Relaxed structures from a DFT study of an O vacancy in amorphous InGaZnO4 of low density (5.53 g/cm³)

They can include metastable forms and reference structures, such as a clean host or a free molecule. Learned potentials proposed many of the starting structures, and made any amorphous part.

A periodic cell (Ga24In24O95Zn24, charge +2), relaxed in r2SCAN:
167
Lattice="12.9385 0 0 0 12.9385 0 0 0 12.9385" pbc="T T T"
O 9.314 11.432 0.081
O 10.463 4.162 0.171
O 9.491 7.445 0.241
O 1.036 8.094 0.211
Zn 10.64 9.844 0.154
O 4.045 10.007 0.308
Ga 7.388 11.159 0.416
Ga 2.948 0.654 0.622
O 5.757 2.298 0.811
O 2.061 5.15 0.803
O 1.171 0.086 0.873
Ga 9.456 0.356 0.903
O 7.537 5.203 1.038
Zn 12.924 1.619 1.147
O 5.487 7.65 1.217
O 11.362 0.191 1.298
O 2.769 2.428 1.265
In 0.067 11.356 1.511
In 4.036 6.171 1.575
O 4.206 12.716 1.592
O 1.819 10.117 1.722
O 7.785 12.742 1.719
Zn 6.41 3.836 1.804
O 11.667 9.733 1.759
O 6.516 10.405 1.97
In 8.689 6.699 2.057
In 10.447 3.544 2.159
Ga 0.845 4.732 2.162
O 12.569 3.18 2.326
In 0.961 8.113 2.274
In 3.864 10.756 2.289
In 5.816 0.91 2.371
O 9.564 1.729 2.492
O 12.74 6.205 2.459
Ga 6.125 8.693 2.617
O 4.688 4.471 2.805
Ga 3.339 3.159 2.904
O 2.74 7.128 2.86
O 10.007 5.316 3.042
Zn 11.048 0.112 3.29
O 7.029 2.708 3.298
O 10.216 7.974 3.326
Zn 7.514 11.537 3.306
O 7.358 7.574 3.421
O 1.805 3.982 3.607
Ga 11.481 9.667 3.641
O 12.368 11.5 3.627
O 4.32 1.815 3.692
Ga 11.321 6.522 3.658
O 4.674 9.198 3.72
Ga 8.349 1.477 3.967
O 0.001 8.564 4.02
O 6.793 0.261 4.204
O 3.885 11.724 4.173
Zn 3.732 7.534 4.422
O 9.486 12.671 4.403
O 1.607 0.944 4.471
In 0.377 2.655 4.529
Ga 3.375 0.477 4.607
Zn 8.794 8.541 4.606
O 7.823 10.255 4.643
O 11.837 1.189 4.8
In 5.752 3.531 4.757
O 10.506 9.926 5.22
O 11.911 6.309 5.385
Zn 4.682 10.374 5.381
In 0.221 12.474 5.399
O 9.054 2.36 5.459
O 3.894 3.743 5.639
O 7.137 4.828 5.584
Zn 6.799 6.685 5.629
Zn 0.514 7.567 5.598
Ga 9.036 11.172 5.652
O 4.93 6.975 5.828
O 2.351 6.966 5.988
Zn 2.757 5.122 6.078
In 6.256 0.24 6.277
O 4.018 0.79 6.344
In 10.22 0.834 6.264
O 12.697 3.68 6.271
O 8.312 7.634 6.255
O 1.766 11.5 6.374
O 6.237 2.335 6.567
Ga 11.672 5.167 6.786
O 5.628 11.266 6.784
O 11.509 11.984 6.817
O 8.343 12.646 6.759
In 8.162 3.625 6.909
O 0.219 8.809 7.051
O 3.932 9.382 7.077
Ga 3.815 7.517 7.235
In 11.376 9.901 7.222
O 0.647 0.862 7.398
In 4.243 2.766 7.459
O 9.118 10.248 7.457
O 10.069 4.721 7.591
In 2.568 0.075 7.673
Zn 12.609 2.497 7.785
Ga 8.766 8.424 7.799
In 1.86 9.988 7.75
O 2.604 4.365 7.924
O 10.949 1.467 8.139
O 12.752 5.83 8.177
O 10.601 8.189 8.26
Zn 7.944 11.516 8.327
Ga 4.864 10.53 8.483
Zn 0.404 7.595 8.648
O 8.144 2.455 8.709
O 2.295 8.122 8.676
In 12.295 12.696 8.741
Ga 1.13 4.798 8.929
O 4.562 6.698 8.863
O 3.166 11.38 8.887
O 3.237 1.571 8.963
O 7.674 5.062 8.951
O 12.764 10.626 9.025
O 5.186 3.67 9.153
O 6.198 11.603 9.2
Ga 9.505 5.051 9.345
Zn 6.514 6.657 9.322
O 7.794 8.132 9.296
O 0.251 3.277 9.578
Ga 6.896 3.365 9.738
Zn 3.742 4.856 9.674
In 9.601 1.439 9.807
Ga 3.566 7.943 9.99
O 4.807 9.3 9.995
O 8.521 12.499 9.989
Ga 10.899 8.037 10.058
O 0.904 0.024 10.242
O 2.039 5.798 10.197
O 10.083 3.545 10.412
O 12.687 8.224 10.425
O 11.046 0.009 10.509
O 9.971 6.469 10.527
O 6.298 1.528 10.58
In 1.67 1.931 10.576
Zn 4.434 1.896 10.559
Ga 6.728 12.624 10.561
Zn 2.621 11.927 10.736
Ga 0.101 10.048 10.802
O 3.139 3.343 11.057
O 10.102 9.404 11.116
Zn 9.817 11.493 11.09
O 1.872 10.23 11.274
In 11.929 3.66 11.421
O 6.54 6.932 11.405
In 8.35 8.118 11.403
O 7.243 3.97 11.488
O 3.198 0.6 11.709
Zn 12.537 0.003 11.816
O 3.331 7.726 11.809
O 12.452 5.566 11.933
O 0.009 2.016 12.136
In 1.409 6.394 12.062
Zn 8.931 3.458 12.218
In 5.331 8.72 12.217
O 12.264 10.978 12.231
O 7.21 9.605 12.294
O 6.487 12.404 12.327
O 8.917 1.488 12.416
Ga 6.501 5.401 12.43
Zn 6.905 1.456 12.535
Zn 10.736 6.141 12.552
Ga 2.389 9.35 12.816
Zn 3.429 3.695 12.893
O 4.759 5.088 12.887

A periodic cell (Ga24In24O95Zn24, charge +2), relaxed in HSE06:
167
Lattice="12.9385 0 0 0 12.9385 0 0 0 12.9385" pbc="T T T"
Zn 10.657 9.931 0.142
O 9.299 11.455 0.061
O 10.462 4.14 0.158
O 9.461 7.393 0.217
O 1.073 8.064 0.235
O 4.043 9.994 0.323
Ga 7.38 11.166 0.403
Ga 2.941 0.65 0.63
O 5.78 2.279 0.839
O 2.059 5.142 0.811
O 1.171 0.083 0.92
Ga 9.441 0.376 0.91
Zn 12.896 1.603 1.139
O 7.518 5.198 1.054
O 5.471 7.649 1.22
O 11.336 0.202 1.311
O 2.789 2.423 1.262
In 0.095 11.348 1.541
In 4.057 6.154 1.592
O 4.204 12.711 1.595
O 1.825 10.099 1.728
O 7.78 12.749 1.711
Zn 6.409 3.825 1.826
O 11.648 9.784 1.762
In 8.694 6.687 2.035
O 6.523 10.414 1.956
In 10.451 3.547 2.142
Ga 0.847 4.712 2.168
O 12.559 3.177 2.323
In 1.011 8.083 2.291
In 3.855 10.757 2.288
In 5.803 0.905 2.384
O 9.54 1.761 2.485
O 12.771 6.196 2.484
Ga 6.135 8.704 2.595
O 4.682 4.461 2.818
Ga 3.343 3.147 2.9
O 2.776 7.108 2.874
O 10.023 5.322 3.01
Zn 11.058 0.089 3.293
O 7.013 2.711 3.335
O 10.25 7.976 3.338
Zn 7.523 11.537 3.292
O 7.396 7.605 3.358
O 1.799 3.944 3.601
Ga 11.49 9.646 3.636
O 12.391 11.499 3.636
O 4.305 1.803 3.699
Ga 11.332 6.514 3.653
O 4.688 9.206 3.706
Ga 8.347 1.482 3.961
O 0.034 8.573 4.004
O 6.791 0.258 4.193
O 3.85 11.718 4.166
Zn 3.761 7.546 4.435
O 9.488 12.675 4.394
O 1.599 0.944 4.5
In 0.372 2.643 4.533
Ga 3.363 0.471 4.615
Zn 8.783 8.527 4.589
O 7.847 10.258 4.625
O 11.842 1.181 4.8
In 5.752 3.517 4.785
O 10.526 9.937 5.218
O 11.919 6.302 5.38
Zn 4.664 10.383 5.377
In 0.22 12.467 5.399
O 9.054 2.344 5.463
O 7.13 4.802 5.63
Zn 0.519 7.574 5.597
Ga 9.046 11.165 5.641
O 3.919 3.751 5.677
Zn 6.802 6.652 5.738
O 4.944 6.995 5.859
O 2.367 6.968 5.995
Zn 2.763 5.12 6.119
In 10.224 0.82 6.242
In 6.257 0.229 6.257
O 4.007 0.78 6.348
O 12.689 3.671 6.261
O 8.309 7.649 6.265
O 1.749 11.507 6.388
O 6.234 2.303 6.572
O 8.343 12.643 6.732
Ga 11.681 5.165 6.781
O 5.622 11.274 6.774
O 11.515 11.98 6.815
In 8.179 3.596 6.909
O 0.221 8.817 7.051
O 3.915 9.398 7.074
Ga 3.809 7.538 7.244
In 11.381 9.903 7.206
O 0.644 0.857 7.414
O 9.118 10.255 7.449
In 4.255 2.747 7.469
O 10.075 4.718 7.587
In 2.559 0.079 7.67
In 1.856 9.994 7.747
Zn 12.608 2.494 7.783
Ga 8.772 8.44 7.804
O 2.592 4.361 7.946
O 10.942 1.459 8.109
O 12.765 5.831 8.166
O 10.603 8.22 8.261
Zn 7.937 11.53 8.305
Ga 4.856 10.549 8.478
O 8.142 2.477 8.714
Zn 0.401 7.605 8.654
O 2.294 8.141 8.682
In 12.296 12.691 8.728
Ga 1.122 4.801 8.949
O 4.558 6.716 8.868
O 3.155 11.39 8.877
O 3.233 1.568 8.957
O 7.678 5.072 8.967
O 12.775 10.636 9.021
O 5.183 3.668 9.149
O 6.192 11.625 9.18
Ga 9.508 5.048 9.338
Zn 6.521 6.671 9.348
O 7.819 8.131 9.31
O 0.25 3.276 9.584
Ga 6.891 3.384 9.741
Zn 3.734 4.859 9.659
In 9.609 1.444 9.763
Ga 3.575 7.969 9.985
O 4.812 9.319 9.978
O 8.511 12.528 9.96
Ga 10.882 8.055 10.057
O 0.895 0.035 10.234
O 2.028 5.8 10.214
O 10.097 3.532 10.397
O 12.666 8.242 10.422
O 11.034 0.011 10.471
O 9.996 6.463 10.505
Ga 6.724 12.645 10.537
O 6.285 1.538 10.582
In 1.665 1.927 10.571
Zn 4.419 1.894 10.556
Zn 2.604 11.927 10.729
Ga 0.101 10.056 10.794
O 3.122 3.335 11.055
O 10.085 9.409 11.12
Zn 9.785 11.515 11.071
O 1.863 10.233 11.29
In 11.928 3.649 11.419
O 6.544 6.935 11.422
In 8.344 8.13 11.42
O 7.243 3.98 11.488
O 3.175 0.598 11.718
Zn 12.514 0.005 11.789
O 3.344 7.744 11.795
O 12.463 5.539 11.941
O 12.935 2.005 12.128
In 1.407 6.376 12.075
Zn 8.933 3.435 12.196
In 5.327 8.714 12.234
O 12.271 10.993 12.221
O 7.195 9.598 12.3
O 6.492 12.396 12.297
O 8.905 1.485 12.421
Ga 6.503 5.4 12.442
Zn 6.897 1.435 12.537
Zn 10.725 6.116 12.516
Ga 2.396 9.338 12.812
Zn 3.413 3.705 12.886
O 4.763 5.085 12.902

A periodic cell (Ga24In24O95Zn24, charge +2), relaxed in r2SCAN:
167
Lattice="12.9385 0 0 0 12.9385 0 0 0 12.9385" pbc="T T T"
O 10.41 4.213 0.117
O 4.782 4.945 0.112
O 9.222 11.71 0.14
O 1.029 8.142 0.32
Ga 7.418 11.146 0.39
Ga 3.882 0.948 0.473
O 4.055 9.947 0.466
O 9.645 7.225 0.553
O 0.53 0.016 0.696
O 5.472 2.024 0.782
O 7.405 4.981 0.797
O 2.131 5.316 0.798
Ga 9.165 0.49 0.855
Zn 0.808 1.845 0.908
O 2.763 2.372 1.169
O 12.822 3.442 1.341
In 12.87 11.154 1.314
O 5.578 7.579 1.355
Zn 6.033 3.777 1.571
In 4.023 6.193 1.64
Zn 10.765 8.199 1.609
O 1.764 10.181 1.725
O 4.345 12.692 1.728
O 7.703 0.012 1.902
O 10.514 1.244 1.879
In 10.833 3.334 1.986
In 8.533 6.231 2.042
O 6.907 10.356 1.986
Ga 0.808 4.839 2.064
O 11.888 9.501 2.206
In 1.073 8.195 2.428
In 3.702 10.823 2.372
O 12.852 6.38 2.527
In 5.932 0.835 2.677
Ga 6.297 8.758 2.652
O 4.543 4.433 2.824
O 9.204 4.38 2.817
Ga 3.18 3.114 2.879
O 2.88 7.271 2.946
O 6.822 2.773 3.244
O 10.203 7.13 3.279
Zn 11.043 0.159 3.382
O 7.415 7.443 3.375
Zn 7.776 11.588 3.396
O 1.671 3.953 3.485
O 12.486 11.728 3.617
O 4.225 1.847 3.719
O 4.863 9.404 3.731
O 11.711 4.162 3.753
Ga 11.56 6.005 3.856
Ga 12.083 9.964 4.045
Ga 8.318 3.5 4.098
O 0.601 8.893 4.32
O 3.451 11.725 4.251
Zn 9.149 8.366 4.431
O 9.571 12.421 4.443
O 6.243 12.539 4.358
Zn 3.901 7.752 4.451
O 8.107 10.027 4.524
O 1.51 1.169 4.605
Ga 3.241 0.545 4.667
In 0.199 2.888 4.687
In 5.476 3.599 4.721
O 11.741 1.292 4.902
Zn 5.023 10.879 5.128
O 7.284 4.708 5.212
Zn 7.001 6.7 5.253
O 10.757 9.677 5.256
O 9.071 2.64 5.508
O 12.06 6.467 5.554
Ga 9.258 10.979 5.587
In 0.204 12.681 5.562
O 3.711 3.842 5.689
O 5.17 6.956 5.691
Zn 0.666 7.659 5.79
O 8.611 7.361 6.013
O 2.54 7.041 6.13
In 10.036 0.873 6.158
In 6.308 0.353 6.313
Zn 2.53 5.156 6.277
O 3.953 0.825 6.383
O 6.171 2.468 6.489
O 12.884 3.881 6.514
O 1.629 11.496 6.576
O 8.311 12.697 6.747
O 11.46 11.953 6.808
Ga 11.745 5.323 6.95
O 5.553 11.401 6.905
In 8.133 3.747 7.033
Ga 4.152 7.426 7.144
O 0.281 8.816 7.276
O 4.029 9.247 7.299
O 9.162 10.191 7.33
In 4.138 2.778 7.433
In 11.436 9.891 7.408
O 0.617 0.919 7.475
Ga 8.828 8.306 7.507
O 10.119 4.777 7.628
In 2.55 0.019 7.763
Zn 12.485 2.537 7.823
In 2.031 9.893 7.779
O 2.541 4.347 8.049
O 10.86 1.46 8.057
O 10.539 8.098 8.235
O 12.773 5.988 8.345
Zn 8.315 11.625 8.336
Ga 4.964 10.5 8.483
O 8.111 2.38 8.658
O 7.451 8.092 8.684
O 7.699 4.996 8.834
O 4.495 6.676 8.836
In 12.231 12.728 8.768
O 3.223 1.578 8.943
Ga 1.074 4.866 9.049
Zn 0.28 7.734 8.974
O 3.327 11.379 8.979
O 5.182 3.689 9.054
O 12.447 10.681 9.195
Zn 6.497 6.501 9.288
O 2.063 8.461 9.276
O 6.593 11.168 9.349
Ga 9.55 5.067 9.376
O 0.163 3.34 9.564
Ga 6.846 3.248 9.667
Zn 3.729 4.835 9.673
In 9.656 1.523 9.83
Ga 3.639 7.975 10.022
O 5.016 9.238 10.038
O 8.654 12.584 10.012
Ga 10.481 8.184 10.098
O 1.009 0 10.158
O 2.084 5.794 10.299
In 7.39 9.338 10.306
O 6.254 1.421 10.447
In 1.635 1.987 10.379
O 10.073 3.568 10.433
Zn 4.407 1.833 10.502
O 9.856 6.475 10.521
O 9.496 9.693 10.489
Ga 6.877 12.585 10.527
O 11.134 0.194 10.606
O 12.272 8.316 10.626
Zn 2.623 11.909 10.796
Ga 12.879 10.06 10.91
O 3.176 3.307 11.015
O 6.274 6.918 11.237
Zn 10.105 11.433 11.342
O 7.086 3.917 11.37
O 1.684 10.379 11.497
In 11.93 3.644 11.553
O 3.385 0.553 11.711
Zn 12.676 0.06 11.829
O 12.457 5.602 11.839
O 3.343 7.785 11.868
O 0.24 2.085 11.951
In 1.337 6.525 12.062
Ga 6.38 5.416 12.236
O 11.979 10.99 12.237
Zn 8.768 3.648 12.31
Zn 10.68 6.142 12.339
O 7.084 9.621 12.28
O 6.489 12.4 12.29
In 5.316 8.565 12.439
Zn 6.776 1.466 12.455
O 8.694 1.688 12.453
Zn 3.157 3.888 12.782
Ga 2.391 9.376 12.861

A periodic cell (Ga24In24O95Zn24, charge +2), relaxed in HSE06:
167
Lattice="12.9385 0 0 0 12.9385 0 0 0 12.9385" pbc="T T T"
O 10.417 4.202 0.11
O 4.78 4.933 0.113
O 9.211 11.714 0.159
O 1.065 8.114 0.313
Ga 7.416 11.127 0.382
Ga 3.895 0.935 0.479
O 4.061 9.921 0.476
O 9.664 7.21 0.564
O 0.41 0.028 0.726
O 5.472 2.008 0.803
O 7.384 4.989 0.817
O 2.132 5.293 0.8
Ga 9.146 0.479 0.904
Zn 0.811 1.841 0.894
O 2.763 2.347 1.172
In 12.879 11.121 1.269
O 12.809 3.426 1.352
O 5.562 7.56 1.352
Zn 6.04 3.762 1.586
In 4.031 6.16 1.646
Zn 10.784 8.187 1.622
O 1.766 10.17 1.709
O 4.353 12.676 1.728
O 10.472 1.246 1.941
O 7.686 12.933 1.94
In 10.824 3.323 1.979
In 8.549 6.21 2.026
O 6.895 10.33 1.966
Ga 0.807 4.812 2.064
O 11.912 9.5 2.203
In 1.112 8.166 2.409
In 3.698 10.815 2.361
O 12.881 6.364 2.533
Ga 6.29 8.736 2.634
In 5.921 0.823 2.695
O 4.537 4.409 2.826
O 9.194 4.359 2.807
Ga 3.177 3.096 2.879
O 2.904 7.247 2.933
O 6.809 2.76 3.27
O 10.225 7.088 3.265
O 7.414 7.416 3.349
Zn 11.048 0.161 3.429
Zn 7.732 11.556 3.405
O 1.662 3.918 3.479
O 4.209 1.827 3.72
O 11.713 4.147 3.737
O 4.866 9.405 3.716
O 12.49 11.731 3.658
Ga 11.59 5.984 3.852
Ga 12.172 9.954 4.032
Ga 8.306 3.509 4.102
O 3.433 11.725 4.23
O 0.667 8.866 4.293
Zn 3.895 7.763 4.448
Zn 9.145 8.28 4.395
O 8.241 9.995 4.42
O 6.23 12.531 4.371
O 9.579 12.43 4.538
O 1.491 1.163 4.634
Ga 3.217 0.538 4.67
In 0.181 2.875 4.686
In 5.467 3.587 4.729
O 11.73 1.293 4.949
Zn 4.982 10.891 5.132
O 7.264 4.706 5.212
Zn 6.988 6.693 5.247
O 10.874 9.628 5.264
O 9.077 2.684 5.515
O 12.073 6.446 5.548
Ga 9.431 10.87 5.486
In 0.188 12.683 5.593
O 3.715 3.84 5.695
O 5.167 6.991 5.696
Zn 0.668 7.658 5.79
O 8.579 7.391 6.02
O 2.544 7.032 6.129
In 9.989 0.894 6.178
In 6.271 0.374 6.313
Zn 2.527 5.149 6.277
O 3.943 0.829 6.378
O 6.141 2.491 6.496
O 12.882 3.873 6.502
O 1.631 11.505 6.583
O 11.472 11.933 6.835
O 8.224 0.018 6.887
O 5.538 11.41 6.901
In 8.111 3.75 7.034
Ga 11.75 5.314 6.951
Ga 4.14 7.444 7.141
O 0.299 8.816 7.276
O 4.004 9.262 7.296
O 9.149 10.249 7.251
In 4.133 2.788 7.439
In 11.473 9.898 7.429
O 0.621 0.903 7.503
Ga 8.812 8.369 7.488
O 10.123 4.785 7.629
In 2.554 0.025 7.756
Zn 12.498 2.531 7.816
In 2.025 9.909 7.788
O 10.875 1.454 8.046
O 2.541 4.354 8.053
O 10.513 8.165 8.226
O 12.788 5.99 8.33
Zn 8.282 11.672 8.271
Ga 4.953 10.519 8.473
O 8.123 2.446 8.688
O 7.464 8.139 8.69
O 7.691 5.025 8.817
O 4.492 6.698 8.829
In 12.238 12.727 8.779
O 3.213 1.584 8.932
Ga 1.075 4.869 9.05
Zn 0.294 7.734 8.979
O 3.318 11.395 8.974
O 5.17 3.681 9.07
O 12.492 10.691 9.191
Zn 6.51 6.543 9.293
O 2.067 8.488 9.286
O 6.59 11.201 9.336
Ga 9.537 5.056 9.368
O 0.17 3.344 9.558
Ga 6.838 3.273 9.683
Zn 3.723 4.845 9.671
In 9.662 1.52 9.777
Ga 3.652 8.004 10.007
O 5.026 9.261 10.002
O 8.659 12.598 9.999
Ga 10.46 8.197 10.088
O 1.003 0.019 10.183
O 2.074 5.8 10.301
In 7.377 9.396 10.29
In 1.627 1.995 10.371
O 10.082 3.557 10.428
O 6.255 1.437 10.466
Zn 4.397 1.831 10.491
O 9.869 6.474 10.496
O 9.479 9.701 10.49
Ga 6.894 12.61 10.515
O 11.126 0.201 10.587
O 12.252 8.329 10.604
Zn 2.614 11.918 10.796
Ga 12.883 10.058 10.905
O 3.155 3.302 11.013
O 6.253 6.91 11.247
Zn 10.088 11.446 11.347
O 7.108 3.95 11.368
In 11.928 3.648 11.543
O 1.675 10.388 11.518
O 3.405 0.548 11.721
Zn 12.649 0.078 11.828
O 12.464 5.591 11.843
O 3.362 7.804 11.845
O 0.239 2.103 11.943
In 1.346 6.492 12.072
O 11.972 10.976 12.224
Zn 8.781 3.62 12.297
Ga 6.378 5.417 12.25
Zn 10.671 6.131 12.315
O 7.069 9.615 12.262
O 6.51 12.385 12.275
In 5.324 8.546 12.447
Zn 6.768 1.439 12.47
O 8.67 1.69 12.532
Zn 3.167 3.864 12.787
Ga 2.411 9.357 12.839

A periodic cell (Ga24In24O95Zn24, charge +2), relaxed in r2SCAN:
167
Lattice="12.9385 0 0 0 12.9385 0 0 0 12.9385" pbc="T T T"
O 10.476 4.14 0.12
O 9.151 11.594 0.128
O 0.995 8.041 0.255
O 9.652 7.286 0.446
O 3.978 9.88 0.438
Ga 7.297 11.209 0.396
Ga 2.906 0.613 0.633
O 5.599 2.309 0.692
O 1.13 0.083 0.805
Ga 9.358 0.383 0.907
O 7.556 5.104 0.9
O 2.05 5.168 0.873
Zn 0.008 1.641 1.132
O 11.348 0.221 1.317
O 2.76 2.397 1.263
Zn 10.6 8.574 1.304
In 12.844 11.397 1.323
O 5.478 7.522 1.364
In 3.951 6.078 1.593
O 4.157 12.677 1.617
Zn 6.338 3.839 1.712
O 1.695 10.174 1.699
O 7.594 12.838 1.735
O 11.799 9.719 2.021
O 6.554 10.367 1.967
In 10.459 3.466 2.076
In 8.603 6.458 2.105
Ga 0.816 4.767 2.178
In 5.753 0.92 2.345
O 12.575 3.191 2.315
In 0.951 8.141 2.331
In 3.718 10.749 2.354
O 9.524 1.688 2.477
O 12.706 6.235 2.53
Ga 6.106 8.703 2.666
O 4.655 4.414 2.788
Ga 3.272 3.132 2.909
O 2.729 7.148 2.872
O 9.959 5.123 3.138
O 6.957 2.678 3.193
O 10.17 7.782 3.163
Zn 11.08 0.193 3.295
Zn 7.445 11.556 3.291
O 7.349 7.538 3.407
O 1.783 4.015 3.62
O 4.297 1.811 3.695
Ga 11.245 6.372 3.696
O 12.525 11.691 3.658
O 4.66 9.261 3.755
Ga 8.287 1.478 3.929
Ga 11.901 9.951 3.899
O 6.759 0.265 4.243
O 0.286 8.715 4.183
O 3.782 11.73 4.233
Zn 3.742 7.555 4.392
Zn 8.927 8.612 4.426
O 9.521 12.677 4.392
O 1.614 1.029 4.52
In 0.359 2.718 4.548
O 7.899 10.258 4.579
Ga 3.362 0.51 4.657
In 5.715 3.522 4.712
O 11.823 1.27 4.825
O 10.605 9.908 5.185
Zn 6.921 6.7 5.349
O 8.992 2.362 5.411
O 11.919 6.351 5.393
O 7.134 4.816 5.463
Zn 4.573 10.429 5.464
In 0.261 12.593 5.504
O 3.867 3.762 5.622
Ga 9.102 11.192 5.585
O 5.067 7.049 5.691
Zn 0.557 7.562 5.708
O 8.542 7.5 5.958
Zn 2.687 5.093 6.124
O 2.435 6.97 6.055
In 10.195 0.886 6.243
In 6.277 0.269 6.307
O 12.751 3.759 6.293
O 4.011 0.794 6.385
O 6.216 2.364 6.538
O 1.752 11.484 6.487
O 8.352 12.648 6.746
Ga 11.684 5.222 6.814
O 11.483 12.001 6.813
In 8.146 3.674 6.855
O 5.543 11.334 6.893
Ga 4.008 7.471 7.122
O 0.175 8.778 7.152
O 3.891 9.332 7.152
In 11.362 9.902 7.296
O 9.141 10.211 7.314
O 0.668 0.885 7.388
In 4.223 2.783 7.44
Ga 8.777 8.347 7.5
O 10.08 4.713 7.553
In 2.587 0.051 7.749
Zn 12.644 2.535 7.777
O 2.565 4.317 7.938
In 1.824 9.955 7.852
O 10.968 1.518 8.092
O 12.767 5.894 8.194
O 10.503 8.115 8.203
Zn 8.259 11.566 8.357
Ga 4.898 10.489 8.505
O 8.148 2.435 8.625
O 7.421 8.109 8.69
In 12.277 12.739 8.734
O 7.684 5.027 8.84
O 4.451 6.7 8.78
Ga 1.126 4.852 8.941
Zn 0.166 7.676 8.871
O 3.252 1.588 8.972
O 12.714 10.675 9.045
O 3.262 11.383 8.975
O 5.21 3.756 9.054
O 2.015 8.334 9.107
Zn 6.441 6.499 9.246
Ga 9.508 5.058 9.301
O 6.532 11.152 9.367
O 0.271 3.297 9.573
Ga 6.888 3.333 9.643
Zn 3.728 4.763 9.737
In 9.626 1.487 9.768
Ga 3.551 7.925 9.986
O 4.916 9.213 9.964
O 8.597 12.573 9.99
Ga 10.429 8.168 10.068
O 0.95 0.085 10.175
O 2.089 5.742 10.242
O 6.288 1.468 10.433
O 10.066 3.548 10.382
In 7.324 9.292 10.352
O 11.065 0.104 10.499
O 9.935 6.418 10.479
O 12.227 8.362 10.53
O 9.449 9.67 10.498
Ga 6.826 12.602 10.505
Zn 4.43 1.731 10.561
In 1.703 1.99 10.594
Ga 12.895 10.07 10.837
Zn 2.561 11.902 10.772
O 3.273 3.274 11.12
O 6.366 6.968 11.24
Zn 10.018 11.432 11.328
In 11.92 3.652 11.382
O 7.189 3.961 11.392
O 1.713 10.293 11.399
Zn 12.579 0.088 11.747
O 3.195 0.559 11.728
O 3.302 7.716 11.821
O 12.495 5.548 11.858
O 0.049 2.054 12.125
In 1.459 6.327 12.118
Zn 8.882 3.523 12.195
O 12.088 11.115 12.159
O 6.401 12.44 12.249
Ga 6.515 5.468 12.285
Zn 10.729 6.129 12.347
O 6.973 9.649 12.305
In 5.251 8.498 12.446
Zn 6.85 1.459 12.473
O 8.819 1.578 12.472
Zn 3.915 3.374 12.922
O 4.824 5.076 12.914
Ga 2.302 9.345 12.859
